Relaxed structures: P63mc ZnO(10-10) on C2/c LaNbO4(110)

4 cells of ZnO(10-10) on 2 of LaNbO4(110), with [0001] along [001]; the film is strained by +0.9% and −2.5% in the plane and +1.0% along its normal. The learned potential PET-MAD placed the film on the substrate, for up to three pairs of terminations. DFT then relaxed up to 6 Å on each side of the interface, with the rest of the substrate held and the rest of the film rigid, and the same atoms of each slab alone.

The interface (16 La, 16 Nb, 128 O and 64 Zn atoms), relaxed in r2SCAN+rVV10:
224
Lattice="5.1926 0 0 0.4083 12.7358 0 0 0 56" pbc="T T F"
O 4.103 0.055 7.415
O 1.711 6.423 7.415
La 0.149 4.524 7.739
La 2.949 10.892 7.739
O 0.99 2.34 8.051
O 3.79 8.708 8.051
O 3.648 2.993 8.342
O 1.256 9.361 8.342
Nb 5.071 0.952 8.678
Nb 2.678 7.32 8.678
O 4.016 5.997 8.994
O 1.623 12.365 8.994
O 1.329 4.521 9.648
O 4.129 10.889 9.648
Nb 2.545 3.083 9.862
Nb 5.345 9.451 9.862
O 4.008 1.132 10.266
O 1.616 7.499 10.266
O 1.476 1.827 10.815
O 4.277 8.195 10.815
O 3.725 3.812 11.091
O 1.333 10.18 11.091
La 5.108 5.913 11.214
La 2.716 12.281 11.214
La 4.915 2.206 12.491
La 2.523 8.574 12.491
O 1.142 4.269 12.568
O 3.942 10.637 12.568
O 3.453 6.265 12.998
O 1.061 12.633 12.998
O 3.249 0.564 13.32
O 0.857 6.932 13.32
Nb 2.319 4.959 13.822
Nb 5.119 11.327 13.822
O 3.496 3.548 14.06
O 1.103 9.916 14.06
O 0.938 2.141 14.617
O 3.738 8.509 14.617
Nb 2.115 0.73 14.855
Nb 4.915 7.098 14.855
O 1.184 5.125 15.356
O 3.985 11.493 15.356
O 3.78 5.792 15.679
O 1.388 12.16 15.679
O 3.292 1.42 16.109
O 0.899 7.788 16.109
La 4.711 3.483 16.186
La 2.319 9.851 16.186
La 2.115 6.162 17.481
La 4.915 12.53 17.481
O 0.734 1.858 17.558
O 3.534 8.226 17.558
O 3.045 3.853 17.988
O 0.653 10.221 17.988
O 0.449 4.52 18.31
O 3.249 10.888 18.31
Nb 1.911 2.548 18.811
Nb 4.711 8.916 18.811
O 3.087 1.137 19.05
O 0.695 7.505 19.05
O 3.33 6.097 19.606
O 0.938 12.465 19.606
Nb 4.507 4.686 19.845
Nb 2.115 11.054 19.845
O 0.776 2.714 20.346
O 3.576 9.082 20.346
O 3.372 3.381 20.668
O 0.98 9.749 20.668
O 0.491 5.376 21.098
O 3.292 11.744 21.098
La 4.309 1.057 21.189
La 1.906 7.473 21.189
La 1.78 3.75 22.439
O 3.167 5.771 22.397
La 4.46 10.115 22.495
O 2.487 1.426 22.723
O 0.597 12.227 22.783
O 5.305 7.745 22.947
O 2.505 8.836 23.302
O 0.103 2.115 23.435
Nb 4.417 6.279 23.676
Nb 1.483 0.286 23.863
O 3.006 11.559 23.994
O 0.6 5.079 24.114
O 3.286 3.946 24.524
O 5.292 9.851 24.746
Nb 1.576 8.721 24.947
Nb 4.378 2.503 25.011
O 3.322 6.881 25.026
O 3.137 1.184 25.359
O 0.603 0.263 25.653
O 0.849 7.258 25.959
La 4.111 11.564 26.034
La 2.115 5.201 26.149
O 0.467 3.169 26.209
O 2.256 9.789 26.307
Zn 0.59 0.553 27.68
O 3.441 3.735 27.862
O 3.636 6.727 27.9
Zn 0.324 7.047 27.883
Zn 1.065 10.018 27.94
O 3.823 0.379 27.967
O 4.312 10.096 28.016
Zn 0.171 3.587 28.103
Zn 3.051 2.011 28.704
O 1.05 5.281 28.666
Zn 3.353 8.487 28.674
O 1.086 2.031 28.836
O 1.628 11.694 28.776
O 1.38 8.361 28.877
Zn 3.061 5.282 29.031
Zn 3.583 11.626 29.036
O 3.713 2.07 30.623
O 3.944 8.422 30.63
Zn 0.919 11.647 30.644
Zn 0.488 2.047 30.698
Zn 0.589 5.28 30.653
Zn 0.715 8.459 30.706
O 3.821 5.234 30.778
O 4.156 11.612 30.849
O 1.169 3.661 31.615
O 1.292 6.819 31.637
O 1.434 10.027 31.641
O 1.127 0.473 31.658
Zn 3.092 0.529 31.655
Zn 3.142 3.623 31.662
Zn 3.264 6.904 31.652
Zn 3.402 9.996 31.652
Zn 0.49 0.483 33.51
O 3.709 0.469 33.502
Zn 0.592 3.667 33.51
O 3.811 3.653 33.502
O 3.913 6.837 33.502
Zn 0.694 6.851 33.51
Zn 0.796 10.035 33.51
O 4.015 10.021 33.502
O 1.162 2.06 34.475
Zn 3.137 2.076 34.468
O 1.264 5.244 34.475
Zn 3.239 5.26 34.468
O 1.366 8.428 34.475
Zn 3.341 8.444 34.468
O 1.468 11.612 34.475
Zn 3.443 11.628 34.468
Zn 0.541 2.075 36.338
O 3.76 2.061 36.33
O 3.862 5.245 36.33
Zn 0.643 5.259 36.338
Zn 0.745 8.443 36.338
O 3.964 8.429 36.33
Zn 0.847 11.627 36.338
O 4.066 11.613 36.33
O 1.111 0.468 37.303
Zn 3.086 0.484 37.296
O 1.213 3.652 37.303
Zn 3.188 3.668 37.296
O 1.315 6.836 37.303
Zn 3.29 6.852 37.296
O 1.417 10.02 37.303
Zn 3.392 10.036 37.296
Zn 0.49 0.483 39.166
O 3.709 0.469 39.158
Zn 0.592 3.667 39.166
O 3.811 3.653 39.158
O 3.913 6.837 39.158
Zn 0.694 6.851 39.166
Zn 0.796 10.035 39.166
O 4.015 10.021 39.158
O 1.162 2.06 40.131
Zn 3.137 2.076 40.124
O 1.264 5.244 40.131
Zn 3.239 5.26 40.124
O 1.366 8.428 40.131
Zn 3.341 8.444 40.124
O 1.468 11.612 40.131
Zn 3.443 11.628 40.124
Zn 0.541 2.075 41.994
O 3.76 2.061 41.986
O 3.862 5.245 41.986
Zn 0.643 5.259 41.994
Zn 0.745 8.443 41.994
O 3.964 8.429 41.986
Zn 0.847 11.627 41.994
O 4.066 11.613 41.986
O 1.111 0.468 42.959
Zn 3.086 0.484 42.952
O 1.213 3.652 42.959
Zn 3.188 3.668 42.952
O 1.315 6.836 42.959
Zn 3.29 6.852 42.952
O 1.417 10.02 42.959
Zn 3.392 10.036 42.952
Zn 0.508 0.487 44.839
O 3.725 0.469 44.8
Zn 0.61 3.671 44.839
O 3.827 3.653 44.8
O 3.929 6.837 44.8
Zn 0.712 6.855 44.839
Zn 0.815 10.039 44.839
O 4.031 10.021 44.8
Zn 3.122 2.082 45.711
Zn 3.224 5.266 45.711
Zn 3.326 8.45 45.711
Zn 3.429 11.634 45.711
O 1.166 2.061 45.796
O 1.268 5.245 45.796
O 1.37 8.428 45.796
O 1.472 11.612 45.796
O 3.771 2.06 47.605
O 3.873 5.244 47.605
O 3.975 8.428 47.605
O 4.077 11.612 47.605
Zn 0.534 2.089 47.742
Zn 0.636 5.273 47.742
Zn 0.738 8.457 47.742
Zn 0.841 11.641 47.742
Zn 2.893 0.5 48.25
Zn 2.995 3.684 48.25
Zn 3.097 6.868 48.25
Zn 3.199 10.052 48.25
O 1.09 0.474 48.592
O 1.192 3.658 48.592
O 1.294 6.842 48.592
O 1.396 10.026 48.592

The strained slab of P63mc ZnO(10-10) alone (64 O and 64 Zn atoms), relaxed in r2SCAN+rVV10:
128
Lattice="5.1926 0 0 0.4083 12.7358 0 0 0 34.56" pbc="T T F"
O 3.719 0.473 6.919
O 3.821 3.656 6.919
O 3.923 6.84 6.919
O 4.025 10.024 6.92
Zn 0.329 0.497 7.261
Zn 0.431 3.681 7.261
Zn 0.532 6.865 7.26
Zn 0.635 10.049 7.261
Zn 3.162 2.087 7.768
Zn 3.265 5.271 7.769
Zn 3.367 8.455 7.768
Zn 3.469 11.639 7.768
O 1.205 2.058 7.906
O 1.308 5.242 7.906
O 1.409 8.425 7.906
O 1.512 11.61 7.906
O 3.792 2.058 9.713
O 3.894 5.242 9.714
O 3.997 8.426 9.713
O 4.098 11.61 9.713
Zn 0.556 2.079 9.8
Zn 0.658 5.263 9.8
Zn 0.76 8.447 9.8
Zn 0.862 11.631 9.8
O 1.159 0.466 10.711
Zn 3.135 0.485 10.672
O 1.26 3.65 10.711
Zn 3.236 3.669 10.672
O 1.363 6.833 10.711
Zn 3.339 6.853 10.672
O 1.465 10.017 10.711
Zn 3.441 10.036 10.672
Zn 0.52 0.48 12.559
O 3.739 0.467 12.551
Zn 0.622 3.664 12.559
O 3.841 3.651 12.551
Zn 0.724 6.848 12.559
O 3.943 6.834 12.551
Zn 0.826 10.032 12.559
O 4.045 10.018 12.551
O 1.192 2.058 13.524
Zn 3.167 2.074 13.517
O 1.294 5.242 13.524
Zn 3.269 5.258 13.517
O 1.396 8.425 13.524
Zn 3.371 8.441 13.517
O 1.498 11.609 13.524
Zn 3.473 11.625 13.517
Zn 0.571 2.072 15.387
O 3.79 2.059 15.379
O 3.892 5.242 15.379
Zn 0.673 5.256 15.387
Zn 0.775 8.44 15.387
O 3.994 8.427 15.379
Zn 0.877 11.624 15.387
O 4.096 11.61 15.379
Zn 3.116 0.482 16.345
Zn 3.218 3.666 16.345
Zn 3.32 6.849 16.345
Zn 3.422 10.034 16.345
O 1.141 0.466 16.353
O 1.243 3.65 16.353
O 1.345 6.833 16.353
O 1.447 10.017 16.353
Zn 0.52 0.48 18.215
O 3.739 0.467 18.207
Zn 0.622 3.664 18.215
O 3.841 3.651 18.207
Zn 0.724 6.848 18.215
O 3.943 6.834 18.207
Zn 0.826 10.032 18.215
O 4.045 10.018 18.207
O 1.192 2.058 19.181
Zn 3.167 2.074 19.173
O 1.294 5.242 19.181
Zn 3.269 5.258 19.173
O 1.396 8.425 19.181
Zn 3.371 8.441 19.173
O 1.498 11.609 19.181
Zn 3.473 11.625 19.173
Zn 0.571 2.072 21.043
O 3.79 2.059 21.035
O 3.892 5.242 21.035
Zn 0.673 5.256 21.043
Zn 0.775 8.44 21.043
O 3.994 8.427 21.035
Zn 0.877 11.624 21.043
O 4.096 11.61 21.035
O 1.141 0.466 22.009
Zn 3.116 0.482 22.001
O 1.243 3.65 22.009
Zn 3.218 3.666 22.001
O 1.345 6.833 22.009
Zn 3.32 6.849 22.001
O 1.447 10.017 22.009
Zn 3.422 10.034 22.001
O 3.755 0.467 23.85
O 3.857 3.651 23.85
O 3.959 6.835 23.85
O 4.061 10.018 23.85
Zn 0.539 0.485 23.889
Zn 0.64 3.669 23.889
Zn 0.743 6.853 23.889
Zn 0.845 10.037 23.889
O 1.196 2.058 24.845
Zn 3.152 2.08 24.76
O 1.298 5.242 24.845
Zn 3.255 5.264 24.76
O 1.4 8.426 24.845
Zn 3.357 8.447 24.76
O 1.502 11.61 24.845
Zn 3.459 11.632 24.76
O 3.801 2.058 26.655
O 3.903 5.242 26.655
O 4.005 8.426 26.655
O 4.107 11.61 26.655
Zn 0.565 2.087 26.792
Zn 0.667 5.271 26.792
Zn 0.769 8.454 26.792
Zn 0.871 11.638 26.792
Zn 2.923 0.498 27.299
Zn 3.025 3.681 27.299
Zn 3.127 6.865 27.299
Zn 3.229 10.049 27.299
O 1.12 0.472 27.641
O 1.222 3.656 27.641
O 1.324 6.84 27.641
O 1.426 10.024 27.641
